Relaxed structures: amorphous SiO2/HfO2 with an oxide layer of 75% Ra and 25% Ca

Each slab has the added oxide between SiO2 below and HfO2 above. Learned potentials melted, quenched and relaxed it. DFT then relaxed only its middle, for up to 12 steps.

A slab (Ca2Hf24O104Ra6Si24), relaxed in r2SCAN:
160
Lattice="10.5 0 0 0 10.5 0 0 0 30" pbc="T T F"
O 0.985 2.749 5.416
O 1.237 5.369 5.543
O 4.037 5.784 5.614
O 2.121 0.061 5.79
O 10.129 0.573 5.791
O 2.299 7.861 5.768
O 9.185 4.072 5.999
Si 1.067 1.28 6.125
Si 0.334 4.105 6.113
O 6.572 4.59 6.102
Si 2.515 6.272 6.091
O 8.583 8.67 6.095
O 7.373 2.01 6.178
O 6.233 7.219 6.162
Si 5.492 5.781 6.428
Si 7.741 3.559 6.63
O 6.373 9.893 6.635
Si 1.964 9.177 6.665
Si 9.562 9.841 6.704
Si 7.108 8.425 6.794
Si 7.122 0.737 7.193
O 0.416 9.106 7.215
O 8.574 0.166 7.72
O 1.441 1.63 7.694
O 0.587 4.054 7.714
O 2.531 6.176 7.709
O 5.068 5.57 7.988
O 2.905 9.26 7.991
O 7.752 3.458 8.285
O 3.155 3.699 8.259
O 6.284 1.317 8.45
Si 1.657 3.068 8.431
O 7.347 8.009 8.354
Si 3.575 5.255 8.543
Si 6.901 2.535 9.372
Si 2.67 9.482 9.568
Si 7.812 7.964 9.889
O 1.391 8.537 9.943
O 2.369 0.487 10.004
O 1.373 2.77 9.985
O 3.474 5.73 10.048
O 9.389 8.227 10.191
O 10.393 0.245 10.306
O 8.01 1.953 10.391
O 5.779 3.273 10.365
O 3.879 8.843 10.465
O 7.019 9.199 10.534
O 7.563 6.531 10.59
Si 0.086 9.186 10.618
Si 1.06 1.347 10.771
Si 2.933 5.555 11.544
Si 8.763 2.633 11.648
O 8.532 4.241 11.561
O 10.308 2.282 11.746
O 1.404 5.364 11.849
Si 5.33 3.835 11.852
Si 7.706 5.608 11.933
Si 3.944 8.399 12.012
O 6.005 0.537 12.095
O 3.752 4.209 12.063
Si 6.718 9.563 12.062
O 6.16 5.166 12.239
O 1.708 0.961 12.296
O 3.492 6.873 12.346
O 0.446 9.068 12.256
O 5.479 8.523 12.498
Ca 0.106 6.798 12.915
O 8.052 2.075 13.042
O 3.006 9.302 13.006
O 5.562 2.825 13.119
O 7.852 9.509 13.146
Si 1.534 10.039 13.07
O 8.412 6.278 13.195
Si 6.526 1.496 13.288
Ra 1.334 3.352 13.727
O 1.1 10.285 14.569
O 6.318 0.994 14.799
O 0.788 5.815 14.761
Ra 6.26 8.566 15.126
Ra 9.264 0.573 15.768
Ca 6.114 2.972 15.928
Ra 3.184 0.545 16.043
Ra 9.092 5.764 16.024
Ra 2.996 5.914 16.038
O 0.923 2.52 16.32
O 4.095 8.4 16.51
O 8.273 8.419 16.528
O 8.132 3.307 16.591
O 4.094 3.386 16.588
O 6.155 9.669 18.14
Hf 0.885 2.862 18.221
O 6.139 4.392 18.223
O 9.555 1.755 18.316
O 6.111 1.903 18.261
O 6.167 7.138 18.28
O 2.449 9.643 18.297
O 9.863 9.638 18.302
O 2.74 1.773 18.35
O 2.591 7.11 18.376
O 9.717 7.102 18.384
Hf 4.449 8.438 18.45
Hf 7.905 8.454 18.452
Hf 4.353 3.194 18.589
Hf 7.93 3.159 18.577
O 9.958 4.329 18.626
O 2.306 4.345 18.651
Hf 0.899 8.428 18.863
Hf 6.147 0.516 19.774
Hf 6.156 5.757 19.777
Hf 2.654 0.479 19.896
Hf 9.647 0.482 19.877
Hf 2.784 5.839 19.909
Hf 9.513 5.827 19.904
O 4.43 4.641 20.049
O 7.864 4.63 20.034
O 4.4 9.879 19.959
O 7.903 9.882 19.965
O 0.894 1.852 20.233
O 4.402 1.877 20.319
O 7.886 1.87 20.303
O 0.901 6.851 20.34
O 4.406 7.143 20.263
O 7.904 7.137 20.27
O 0.905 9.73 20.349
O 2.643 0.693 21.986
O 6.152 0.696 21.983
O 9.653 0.696 21.979
O 2.641 5.945 21.988
O 6.15 5.95 21.983
O 9.648 5.949 21.99
O 2.646 3.217 22.186
O 6.148 3.221 22.176
O 9.647 3.223 22.177
O 2.656 8.47 22.183
O 6.155 8.473 22.174
O 9.658 8.471 22.182
Hf 0.894 2.103 22.469
Hf 4.398 2.105 22.471
Hf 7.9 2.105 22.465
Hf 0.904 7.354 22.476
Hf 4.404 7.356 22.469
Hf 7.904 7.356 22.47
Hf 2.646 4.688 23.571
Hf 6.149 4.69 23.565
Hf 9.647 4.689 23.571
Hf 2.656 9.939 23.571
Hf 6.157 9.938 23.566
Hf 9.658 9.941 23.567
O 0.899 0.728 23.94
O 4.401 0.73 23.939
O 7.909 0.73 23.934
O 0.898 5.978 23.948
O 4.397 5.98 23.937
O 7.896 5.982 23.943
O 0.893 3.537 23.998
O 4.401 3.541 23.996
O 7.896 3.539 23.994
O 0.909 8.786 24.003
O 4.411 8.789 23.997
O 7.904 8.789 23.995

A slab (Ca2Hf24O104Ra6Si24), relaxed in r2SCAN:
160
Lattice="10.5 0 0 0 10.5 0 0 0 30" pbc="T T F"
O 3.092 10.142 5.349
O 5.09 1.649 5.367
O 2.459 2.173 5.382
O 7.808 2.2 5.632
O 2.63 7.328 5.656
Si 3.602 1.123 5.852
O 10.441 2.784 5.947
O 6.095 4.151 5.893
O 2.141 4.635 6.04
O 9.418 0.23 6.11
Si 6.279 2.517 6.084
O 0.182 6.115 6.102
Si 3.26 8.761 6.2
Si 1.507 3.139 6.279
Si 9.194 1.832 6.408
Si 1.749 6.162 6.432
O 4.846 8.746 6.423
O 8.343 5.433 6.539
O 9.32 8.074 6.667
O 6.265 6.781 6.839
Si 6.777 5.261 6.884
Si 9.443 6.507 7.038
O 7.219 9.412 6.962
Si 8.832 9.543 7.063
Si 6.088 8.315 7.329
O 3.617 1.126 7.483
O 6.202 2.205 7.683
O 2.619 8.9 7.677
O 1.699 2.822 7.874
O 8.988 1.961 8.033
O 1.749 6.509 8.04
O 6.53 4.688 8.384
Si 3.077 2.262 8.51
O 4.138 3.494 8.61
O 9.324 9.931 8.561
O 9.465 6.393 8.67
Si 5.746 3.326 8.761
Si 2.61 7.685 8.752
O 5.972 8.357 8.962
O 3.969 6.852 9.066
Si 9.117 0.877 9.316
O 1.666 8.236 9.895
O 2.939 1.654 9.978
O 7.846 0.79 10.237
Si 8.747 6.47 10.181
Si 5.689 7.302 10.176
O 10.483 0.876 10.283
O 6.19 3.174 10.28
Ca 2.934 5.222 10.274
O 7.433 7.398 10.452
O 5.547 5.708 10.731
O 8.171 5.025 10.782
Si 6.644 4.502 11.119
O 9.891 7.208 11.067
Si 0.94 7.771 11.263
O 5.047 8.204 11.415
Si 2.84 2.12 11.553
O 2.396 3.652 11.64
Ca 7.991 9.653 11.588
Si 0.374 0.331 11.79
O 1.832 6.585 11.836
O 0.777 9.214 11.986
O 1.734 1.133 12.248
O 4.334 2.013 12.201
O 6.334 3.967 12.613
O 9.613 0.384 12.779
Si 5.206 8.316 13.025
Si 5.346 2.779 13.248
O 6.845 8.086 13.239
O 6.38 1.561 13.712
O 5.009 9.819 13.662
Ra 2.383 5.091 13.916
O 4.296 7.332 13.919
O 4.511 3.44 14.427
Si 5.924 0.301 14.618
Si 7.443 8.151 14.791
O 8.975 7.833 14.942
O 7.175 9.788 15.151
Ra 10.302 10.16 15.318
O 6.478 7.243 15.713
O 5.383 0.796 16.027
Hf 4.42 7.409 15.978
O 0.878 5.232 16.102
O 2.176 0.645 16.324
O 2.429 7.929 16.361
O 3.833 5.721 16.705
Ra 8.787 5.659 16.7
Ra 4.213 2.967 17.027
O 4.712 9.052 17.096
O 7.899 1.086 17.394
Hf 1.869 6.127 17.452
Hf 2.755 9.762 17.494
Hf 6.482 10.182 17.534
O 0.721 9.657 18.065
O 7.502 8.614 18.202
O 0.16 6.711 18.429
O 9.098 3.558 18.505
Ra 0.799 1.952 18.629
O 6.319 3.868 18.658
O 2.17 4.499 18.691
O 3.266 0.656 18.933
Hf 7.698 2.293 19.002
O 2.612 7.984 19.139
O 5.963 0.781 19.154
Hf 0.636 8.387 19.515
O 5.321 8.154 19.746
O 9.148 1.169 19.992
Hf 7.222 8.085 20.104
O 9.274 8.441 20.32
Hf 4.453 0.898 20.496
O 4.221 3.012 20.512
Hf 5.822 4.413 20.492
Ra 9.604 5.142 20.533
Hf 2.653 4.448 20.602
O 4.276 5.746 20.62
Hf 3.762 7.807 20.798
O 7.057 6.128 20.919
O 7.027 2.864 21.046
O 0.863 9.784 21.019
O 1.478 2.929 21.1
O 1.691 6.23 21.108
O 7.281 9.763 21.192
O 3.767 9.742 21.268
Hf 9.377 10.331 21.277
O 0.156 0.958 22.736
O 5.405 0.953 22.748
O 5.401 4.448 22.75
O 0.151 4.454 22.736
O 5.402 7.944 22.749
O 0.153 7.955 22.738
O 2.685 0.953 22.932
O 7.933 0.951 22.941
O 7.928 4.448 22.949
O 2.681 4.457 22.934
O 2.682 7.955 22.934
O 7.931 7.95 22.944
Hf 1.567 2.704 23.215
Hf 6.816 2.698 23.236
Hf 1.566 6.205 23.218
Hf 6.816 6.199 23.236
Hf 1.568 9.705 23.218
Hf 6.82 9.7 23.232
Hf 4.151 0.951 24.328
Hf 9.409 0.952 24.327
Hf 9.408 4.449 24.328
Hf 4.149 4.452 24.33
Hf 4.15 7.951 24.33
Hf 9.406 7.951 24.328
O 0.204 2.704 24.693
O 3.004 2.704 24.744
O 5.446 2.698 24.708
O 0.202 6.202 24.694
O 3.004 6.205 24.749
O 5.447 6.197 24.709
O 0.202 9.707 24.692
O 5.446 9.701 24.699
O 8.261 2.698 24.761
O 8.262 6.202 24.758
O 3.003 9.703 24.752
O 8.26 9.702 24.758

A slab (Ca2Hf24O104Ra6Si24), relaxed in r2SCAN:
160
Lattice="10.5 0 0 0 10.5 0 0 0 30" pbc="T T F"
O 4.387 8.602 5.346
O 2.157 7.042 5.486
O 7.006 9.18 5.511
O 1.742 9.541 5.564
O 4.971 0.527 5.756
O 9.665 8.575 5.773
Si 2.89 8.423 5.921
Si 5.517 9.542 6.063
O 5.868 2.868 6.2
O 2.182 4.626 6.226
O 10.315 5.756 6.166
O 10.125 0.453 6.294
O 7.888 6.806 6.27
Si 8.16 8.385 6.345
O 8.047 4.34 6.37
Si 0.329 9.527 6.383
O 3.144 2.26 6.509
Si 1.388 6 6.463
Si 4.702 1.822 6.667
O 0.4 2.81 6.684
Si 8.85 5.644 6.834
Si 1.938 3.24 6.988
Si 7.188 3.207 7.092
O 8.286 2.009 7.248
Si 9.874 1.693 7.265
O 3.113 8.473 7.538
O 5.635 9.435 7.676
O 8.072 8.752 7.939
O 0.643 9.047 7.921
O 1.496 6.551 7.995
O 4.987 1.571 8.26
O 8.966 5.626 8.458
Si 1.843 8.073 8.463
O 1.97 3.516 8.573
O 6.578 3.609 8.562
O 10.328 1.296 8.75
Si 6.776 9.222 8.803
Si 5.48 2.668 9.371
O 7.27 10.483 9.673
O 6.205 8.132 9.847
O 4.222 3.513 9.9
Si 2.637 3.687 10.004
Si 9.177 5.057 10.003
O 1.899 8.395 9.989
O 9.72 3.49 10.066
Si 0.165 2.126 10.165
O 2.414 5.177 10.582
O 5.975 1.895 10.71
O 1.688 2.563 10.699
O 10.349 5.967 10.736
O 7.849 5.255 10.923
Si 6.734 0.521 11.095
O 3.987 8.101 11.282
Si 5.586 8.24 11.349
O 10.409 1.073 11.366
Si 2.429 8.469 11.502
Si 1.244 5.706 11.569
O 5.843 9.82 11.809
O 7.836 0.873 12.178
O 6.405 7.126 12.2
O 1.702 7.183 12.192
O 1.771 9.777 12.174
Si 6.938 5.51 12.313
O 5.675 4.574 12.527
Si 0.718 0.46 12.673
O 1.125 4.855 12.871
Ra 9.573 7.471 13.425
O 9.901 10.214 13.422
O 7.916 5.418 13.614
Si 8.385 0.383 13.663
O 1.331 1.395 13.768
O 4.23 8.472 13.855
Ca 6.235 2.941 14.053
Ra 3.663 5.957 14.113
O 7.54 9.578 14.139
Hf 5.481 9.792 14.416
O 8.289 1.711 14.525
Ra 10.399 3.455 14.549
O 5.053 1.166 14.596
O 0.115 6.358 15.504
O 5.418 4.056 15.848
O 5.303 9.581 16.342
O 2.654 5.199 16.637
Ra 7.752 5.64 16.629
Ra 1.13 10.338 16.584
O 0.304 2.342 16.9
O 2.59 7.942 16.928
Ca 4.953 1.259 17.067
Hf 1.149 6.504 17.117
O 5.224 6.618 17.278
Hf 4.438 4.698 17.431
Hf 4.442 8.409 17.692
O 10.336 8.041 17.768
O 8.424 3.127 17.985
Si 10.045 3.181 17.986
O 10.384 4.834 18.032
O 3.755 2.878 18.222
O 3.495 10.287 18.312
O 6.269 4.468 18.572
O 6.367 8.932 18.782
O 6.18 1.331 19.026
O 10.478 10.358 19.109
O 0.024 2.89 19.535
O 3.688 5.218 19.486
Hf 7.095 3.015 19.625
O 1.105 6.625 19.638
O 3.749 7.929 19.694
Hf 10.231 8.332 19.685
O 9.105 6.625 19.899
Hf 3.295 3.163 20.087
Ra 6.51 6.637 20.137
Hf 6.871 10.275 20.111
Hf 10.222 5.006 20.195
Hf 3.181 10.074 20.23
O 2.205 1.4 20.38
O 8.373 1.379 20.413
Hf 10.328 1.125 20.509
Hf 2.798 6.483 20.599
O 5.128 3.375 20.845
O 8.481 4.116 20.81
O 1.527 9.005 20.839
O 8.575 9.172 20.778
O 1.667 4.339 20.88
O 5.064 9.745 20.926
O 3.315 0.105 22.463
O 6.81 0.108 22.465
O 10.316 0.11 22.462
O 3.308 5.36 22.468
O 6.81 5.356 22.467
O 10.308 5.359 22.466
O 3.312 2.831 22.653
O 6.807 2.831 22.658
O 10.309 2.834 22.66
O 3.309 8.08 22.663
O 6.813 8.078 22.655
O 10.306 8.082 22.661
Hf 1.56 3.949 22.946
Hf 8.558 3.948 22.948
Hf 5.058 3.951 22.948
Hf 1.559 9.196 22.946
Hf 5.062 9.197 22.947
Hf 8.559 9.198 22.946
Hf 3.312 1.361 24.044
Hf 6.808 1.363 24.049
Hf 10.311 1.361 24.046
Hf 3.306 6.61 24.053
Hf 6.81 6.612 24.05
Hf 10.305 6.611 24.051
O 1.564 0.065 24.417
O 5.063 0.068 24.419
O 8.563 0.071 24.414
O 1.557 5.315 24.422
O 5.056 5.318 24.423
O 8.557 5.318 24.422
O 1.563 2.507 24.47
O 5.057 2.512 24.476
O 8.557 2.511 24.475
O 1.553 7.757 24.476
O 5.062 7.76 24.474
O 8.555 7.763 24.481

A slab (Ca2Hf24O104Ra6Si24), relaxed in r2SCAN:
160
Lattice="10.5 0 0 0 10.5 0 0 0 30" pbc="T T F"
O 1.002 2.716 5.43
O 2.104 0.169 5.492
O 9.487 4.816 5.547
O 2.278 7.878 5.451
O 1.642 5.239 5.558
O 3.65 2.209 5.695
O 10.461 9.365 5.754
Si 2.14 1.703 6.044
Si 0.465 4.179 5.972
Si 1.547 9.244 6.033
O 4.192 6.049 6.137
O 9.032 7.354 6.137
O 7.857 9.764 6.1
O 6.905 5.936 6.195
Si 2.596 6.413 6.156
O 5.622 3.816 6.294
Si 8.516 5.862 6.408
O 6.033 1.217 6.466
Si 4.952 2.414 6.642
Si 9.152 8.893 6.566
Si 5.515 5.344 6.809
Si 6.982 0.121 7.169
O 0.287 3.91 7.562
O 1.738 9.137 7.637
O 2.01 1.713 7.68
O 2.138 6.531 7.711
O 8.753 5.523 7.972
O 6.092 9.52 7.998
O 8.085 0.843 8.152
O 4.447 2.524 8.193
O 9.304 9.105 8.201
O 5.449 5.414 8.445
Si 2.284 7.912 8.534
O 3.814 0.083 8.56
Si 3.244 1.565 8.723
Si 9.769 4.477 8.662
O 3.886 8.082 8.782
Si 4.805 9.402 8.97
Si 9.009 10.344 9.205
O 9.043 3.275 9.365
Ca 7.056 2.704 9.534
O 10.469 5.43 9.825
O 1.386 7.942 9.83
O 10.407 0.365 9.892
Si 5.083 5.247 10.038
O 2.786 2.119 10.129
O 3.589 4.62 10.282
O 5.223 9.275 10.543
O 8.055 9.973 10.467
O 6.15 4.308 10.734
O 5.081 6.713 10.661
Si 2.81 3.448 11.077
Si 0.342 5.231 11.376
Si 1.551 7.994 11.421
Si 0.26 0.268 11.505
O 7.039 1.7 11.498
O 1.345 3.976 11.457
Si 4.665 8.032 11.475
O 3.09 8.222 11.762
Si 7.789 0.359 11.895
O 0.568 9.194 11.922
O 1.053 6.582 11.987
O 1.409 1.157 12.175
O 9.4 0.692 12.285
O 9.616 5.077 12.411
O 3.453 2.915 12.471
O 3.929 0.329 12.735
Ca 6.33 3.451 12.79
O 5.359 7.759 12.905
Ra 8.172 7.546 13.02
Si 2.847 1.413 13.051
O 7.259 10.008 13.118
O 5.25 5.114 13.902
O 8.177 3.795 14.051
Si 9.513 4.707 14.07
Si 5.135 6.691 14.276
O 2.426 1.638 14.578
O 0.317 3.933 14.598
Ra 10.157 1.484 14.786
Ra 4.912 9.8 14.818
O 9.29 6.065 14.935
O 3.751 7.073 14.955
O 6.458 7.164 15.082
Ra 2.853 4.396 15.367
O 7.693 1.925 15.968
Ra 6.905 4.653 16.289
O 4.592 3.427 17.239
O 5.799 10.374 17.279
Hf 7.559 0.839 17.431
O 9.213 10.138 17.38
Ra 9.905 6.897 17.594
O 8.507 4.683 18.645
O 3.244 5.86 18.713
O 0.747 4.92 18.806
O 6.291 1.733 18.934
O 8.81 1.783 18.89
O 0.758 8.843 18.909
O 0.842 1.778 18.954
Hf 10.222 0.029 19.081
Hf 4.828 3.307 19.1
O 5.845 5.201 19.121
O 6.196 8.478 19.057
Hf 5.069 10.305 19.117
O 3.629 8.9 19.345
Hf 9.994 3.477 19.355
O 3.738 1.291 19.491
Hf 4.674 6.982 19.504
O 8.519 6.946 20.118
Hf 2.079 5.321 20.311
O 3.255 3.617 20.352
Hf 7.459 5.184 20.383
O 8.68 10.2 20.353
Hf 2.134 1.873 20.519
Hf 1.963 8.521 20.51
Hf 7.503 1.764 20.58
Hf 7.479 8.522 20.573
O 6.135 3.33 20.941
O 8.662 3.464 20.887
O 1.136 10.472 20.926
O 6.108 10.46 20.924
O 0.821 3.461 20.993
O 0.831 6.919 20.96
O 3.359 6.932 20.972
O 6.115 6.887 21.058
O 2.039 1.681 22.639
O 7.286 1.677 22.627
O 2.042 5.178 22.646
O 7.289 5.184 22.63
O 2.039 8.674 22.639
O 7.288 8.675 22.634
O 4.76 1.669 22.827
O 10.015 1.679 22.829
O 4.765 5.172 22.836
O 10.016 5.176 22.833
O 4.763 8.67 22.834
O 10.014 8.677 22.827
Hf 0.633 3.427 23.128
Hf 5.876 3.421 23.111
Hf 0.634 6.927 23.124
Hf 5.882 6.922 23.121
Hf 0.631 10.426 23.119
Hf 5.877 10.422 23.116
Hf 3.295 1.668 24.224
Hf 8.542 1.676 24.213
Hf 3.298 5.169 24.229
Hf 8.543 5.176 24.216
Hf 3.295 8.668 24.224
Hf 8.546 8.676 24.216
O 2.003 3.421 24.602
O 4.447 3.416 24.646
O 7.251 3.428 24.579
O 9.691 3.425 24.648
O 2.003 6.928 24.601
O 7.253 6.927 24.595
O 9.692 6.928 24.642
O 2.004 10.425 24.59
O 4.446 10.418 24.649
O 7.251 10.432 24.585
O 9.692 10.426 24.642
O 4.447 6.918 24.651

A slab (Ca2Hf24O104Ra6Si24), relaxed in r2SCAN:
160
Lattice="10.5 0 0 0 10.5 0 0 0 30" pbc="T T F"
O 3.56 4.599 5.345
O 1.228 3.155 5.548
O 6.222 5.467 5.599
O 5.62 2.829 5.671
O 1.014 5.761 5.698
O 0.452 0.403 5.942
Si 5.069 4.354 5.991
Si 2.032 4.522 5.996
O 8.871 6.285 6.012
O 6.392 0.08 6.056
O 6.923 8.059 6.12
O 0.21 8.219 6.202
Si 7.275 6.494 6.354
Si 0.953 1.858 6.509
Si 10.4 6.647 6.499
Si 6.131 1.59 6.623
Si 7.186 9.444 6.935
Si 10.399 9.663 6.875
O 8.786 9.761 7.045
O 2.431 1.623 7.118
O 7.603 1.926 7.182
O 10.278 2.245 7.563
O 4.848 4.446 7.598
O 2.263 4.556 7.608
O 5.017 1.381 7.776
O 8.531 4.134 7.938
O 7.056 6.276 7.945
Si 8.781 2.547 8.07
O 0.083 6.417 8.109
Si 3.51 1.493 8.31
O 0.661 9.747 8.32
O 6.623 9.384 8.47
Si 3.548 4.322 8.567
Si 7.683 5.137 8.876
O 3.064 0.186 9.119
O 3.448 2.837 9.215
O 8.582 2.202 9.632
Si 1.54 10.207 9.559
Si 10.265 6.439 9.706
O 3.795 5.287 9.808
O 8.936 5.582 9.796
O 6.773 4.659 10.132
Si 6.842 9.327 10.067
O 0.91 1.008 10.244
O 8.018 10.365 10.404
O 0.996 5.783 10.496
O 9.838 7.767 10.539
O 1.71 8.955 10.518
O 7.274 7.887 10.557
O 5.434 9.631 10.911
Si 8.149 1.381 10.984
Ca 4.655 1.398 11.096
O 0.945 3.372 11.303
Si 4.214 4.962 11.374
Si 0.574 1.855 11.582
O 4.699 3.461 11.623
Si 8.56 7.727 11.598
O 6.785 1.685 11.733
Si 6.941 5.218 11.72
Si 1.244 4.897 11.842
O 3.65 7.755 11.807
O 9.507 1.528 11.947
O 5.452 5.904 11.877
Si 2.25 8.601 11.987
O 2.823 5.145 12.18
O 8.141 6.242 12.157
Si 4.73 8.914 12.246
O 3.267 9.995 12.367
O 1.477 1.275 12.803
O 7.21 4.104 12.843
O 8.686 8.738 12.784
O 0.508 5.213 13.186
O 1.297 8.308 13.168
O 4.151 1.518 13.418
Si 2.812 0.661 13.599
Hf 5.691 2.974 13.587
O 5.432 8.84 13.615
Ra 9.978 10.268 14.261
O 4.64 4.293 14.413
Ra 2.69 6.324 14.742
Ra 9.116 5.13 14.83
O 2.302 0.056 14.947
O 6.586 2.253 15.218
O 9.633 2.186 15.669
Ra 5.399 9.488 16.25
Hf 8.029 2.363 16.663
O 0.86 5.725 16.72
Ra 4.616 3.684 16.889
O 4.212 6.407 16.925
O 7.694 4.289 17.026
O 7.53 0.414 17.291
O 4.039 0.818 17.328
Ra 1.035 0.771 17.749
Ca 7.535 5.929 18.637
Hf 0.89 6.122 18.572
O 9.051 2.088 18.704
O 2.312 7.712 18.686
O 5.935 7.727 18.673
O 2.606 2.564 18.768
Hf 4.159 6.605 18.827
O 9.575 7.058 18.759
O 6.042 2.345 18.886
Hf 7.471 0.795 19.245
Hf 4.17 1.191 19.201
O 5.392 5.056 19.38
O 2.69 5.271 19.464
O 0.32 4.431 19.628
O 0.378 9.55 19.829
O 5.657 10.404 19.783
O 2.879 10.434 19.913
O 8.024 9.604 20.072
O 7.897 4.5 20.304
Hf 9.422 3.207 20.375
Hf 2.2 3.544 20.387
Hf 9.495 8.235 20.388
Hf 6.134 8.573 20.447
Hf 2.155 8.724 20.431
Hf 6.115 3.592 20.479
O 4.19 7.707 20.786
O 4.165 2.593 20.884
O 7.659 2.018 20.965
O 0.677 2.246 20.958
O 0.721 7.237 20.981
O 7.643 7.28 20.955
O 2.421 3.356 22.583
O 5.924 3.359 22.58
O 9.415 3.362 22.584
O 2.437 8.605 22.576
O 5.931 8.608 22.576
O 9.423 8.61 22.582
O 2.426 0.83 22.772
O 5.93 0.833 22.771
O 9.428 0.832 22.774
O 2.43 6.078 22.775
O 5.93 6.08 22.778
O 9.43 6.083 22.785
Hf 0.677 1.946 23.065
Hf 4.178 1.947 23.06
Hf 7.678 1.951 23.063
Hf 0.682 7.193 23.065
Hf 4.181 7.196 23.062
Hf 7.678 7.199 23.068
Hf 2.428 4.609 24.168
Hf 5.926 4.61 24.168
Hf 9.425 4.611 24.172
Hf 2.432 9.858 24.16
Hf 5.931 9.861 24.16
Hf 9.429 9.862 24.165
O 0.671 3.314 24.538
O 4.177 3.316 24.535
O 7.671 3.317 24.541
O 0.687 8.564 24.532
O 4.185 8.566 24.533
O 7.675 8.569 24.54
O 0.679 0.505 24.591
O 4.179 0.509 24.585
O 7.681 0.511 24.588
O 0.681 5.756 24.598
O 4.176 5.759 24.593
O 7.676 5.761 24.597

A slab (Ca2Hf24O104Ra6Si24), relaxed in r2SCAN:
160
Lattice="10.5 0 0 0 10.5 0 0 0 30" pbc="T T F"
O 8.038 7.598 5.441
O 1.297 8.131 5.526
O 9.515 9.741 5.463
O 1.614 5.299 5.644
O 1.598 0.231 5.691
O 8.597 4.931 5.826
O 2.584 2.646 5.94
O 6.602 9.758 5.92
Si 0.568 9.525 6.024
Si 8.099 9.102 6.071
O 4.185 0.449 6.402
O 0.085 3.268 6.438
Si 1.607 3.85 6.448
Si 8.619 6.443 6.405
Si 1.216 6.733 6.367
Si 2.69 1.112 6.523
O 10.165 6.702 6.806
Si 9.147 3.828 6.902
O 7.977 2.748 7.068
Si 5.559 10.349 7.059
O 2.138 6.81 7.702
O 8.351 9.051 7.682
O 0.426 9.484 7.65
O 6.371 1.012 7.807
O 7.773 6.522 7.777
O 2.039 4.202 7.967
O 2.243 1.185 8.093
O 9.152 0.88 8.268
Si 7.746 1.691 8.263
O 5.19 9.317 8.291
O 9.245 4.48 8.41
Si 9.56 9.828 8.438
Si 2.451 5.575 8.715
O 6.657 4.666 9.037
Si 8.066 5.465 8.958
O 4.051 5.562 8.96
Si 2.521 0.981 9.704
O 4.132 0.758 9.81
Si 4.862 9.794 9.797
O 7.491 1.988 9.851
Si 5.304 5.047 9.889
O 1.361 5.84 9.856
O 9.693 9.408 9.982
O 8.589 6.196 10.254
O 1.91 10.141 10.42
O 6.276 10.094 10.501
O 2.081 2.316 10.574
O 4.936 3.612 10.556
O 4.012 8.711 10.619
Si 7.038 0.905 10.987
O 5.695 6.044 11.136
Si 1.482 6.034 11.443
Si 2.652 9.069 11.497
Si 9.444 9.561 11.594
O 8.311 0.257 11.707
O 2.521 4.793 11.738
O 1.925 7.57 11.707
Si 8.976 6.499 11.774
Si 2.416 3.168 11.929
Si 5.251 3.079 12.045
O 6.271 1.817 12.101
O 10.469 5.903 12.083
O 8.898 8.076 12.055
O 3.81 2.572 12.565
O 0.026 10.019 12.637
O 7.894 5.704 12.682
Si 6.234 5.81 12.69
O 2.902 9.619 12.948
O 5.823 4.241 13.009
O 1.35 3.009 13.118
Ra 9.339 2.103 13.374
O 5.768 6.818 13.819
O 1.729 5.45 14.366
Ra 0.71 8.058 14.422
Si 1.513 3.874 14.631
Ra 3.985 0.629 14.777
O 6.709 9.97 14.753
O 0.092 3.469 15.278
O 8.38 7.547 15.328
Hf 6.473 8.058 15.429
O 8.055 2.161 15.533
O 2.72 3.188 15.459
Ra 8.468 4.879 16.12
O 4.53 8.692 16.263
Hf 7.371 0.557 16.358
Ra 3.5 5.82 16.369
O 6.083 6.273 16.853
O 0.673 9.508 16.869
O 5.598 0.963 17.025
O 0.124 6.243 17.16
O 7.002 9.121 17.209
Ca 9.254 8.252 17.253
Ra 0.915 2.181 17.585
Hf 5.154 9.572 17.985
O 8.227 0.803 18.276
O 3.122 0.024 18.357
O 2.075 4.438 18.599
O 2.498 7.471 18.62
O 7.34 4.282 18.701
O 8.014 7.162 18.655
Hf 1.434 9.355 18.668
Hf 6.357 6.107 18.83
Ca 6.313 2.17 18.896
Hf 0.909 6.091 18.907
O 5.241 7.939 19.233
O 4.287 2.607 19.442
O 0.029 8.009 19.374
O 0.314 0.211 19.562
O 9.835 2.722 19.641
O 5.376 0.176 19.759
O 4.612 5.536 19.815
Hf 8.994 0.772 20.128
Hf 3.202 4.047 20.223
O 9.953 5.607 20.181
Hf 3.597 0.774 20.251
Hf 8.614 4.067 20.307
Hf 3.631 7.41 20.317
Hf 8.86 7.516 20.381
O 2.667 9.297 20.677
O 8.152 9.394 20.685
O 2.264 2.324 20.849
O 7.575 2.303 20.815
O 2.248 5.937 20.813
O 7.437 5.944 20.83
O 3.563 0.608 22.439
O 8.814 0.608 22.444
O 3.561 4.108 22.442
O 8.813 4.108 22.445
O 3.564 7.608 22.438
O 8.815 7.607 22.444
O 1.035 0.608 22.632
O 6.286 0.608 22.636
O 1.034 4.109 22.636
O 6.284 4.106 22.635
O 1.035 7.609 22.635
O 6.288 7.607 22.635
Hf 2.149 2.359 22.923
Hf 7.401 2.358 22.928
Hf 2.149 5.86 22.922
Hf 7.4 5.856 22.926
Hf 2.151 9.358 22.921
Hf 7.402 9.358 22.925
Hf 4.814 0.606 24.025
Hf 10.066 0.607 24.027
Hf 4.813 4.106 24.026
Hf 10.064 4.107 24.03
Hf 4.814 7.607 24.023
Hf 10.065 7.608 24.028
O 0.712 2.356 24.449
O 3.518 2.36 24.398
O 8.77 2.36 24.403
O 3.517 5.862 24.397
O 5.959 5.856 24.448
O 8.768 5.859 24.402
O 0.712 9.358 24.448
O 3.519 9.361 24.395
O 5.96 9.356 24.448
O 8.769 9.36 24.401
O 5.96 2.357 24.453
O 0.711 5.858 24.451
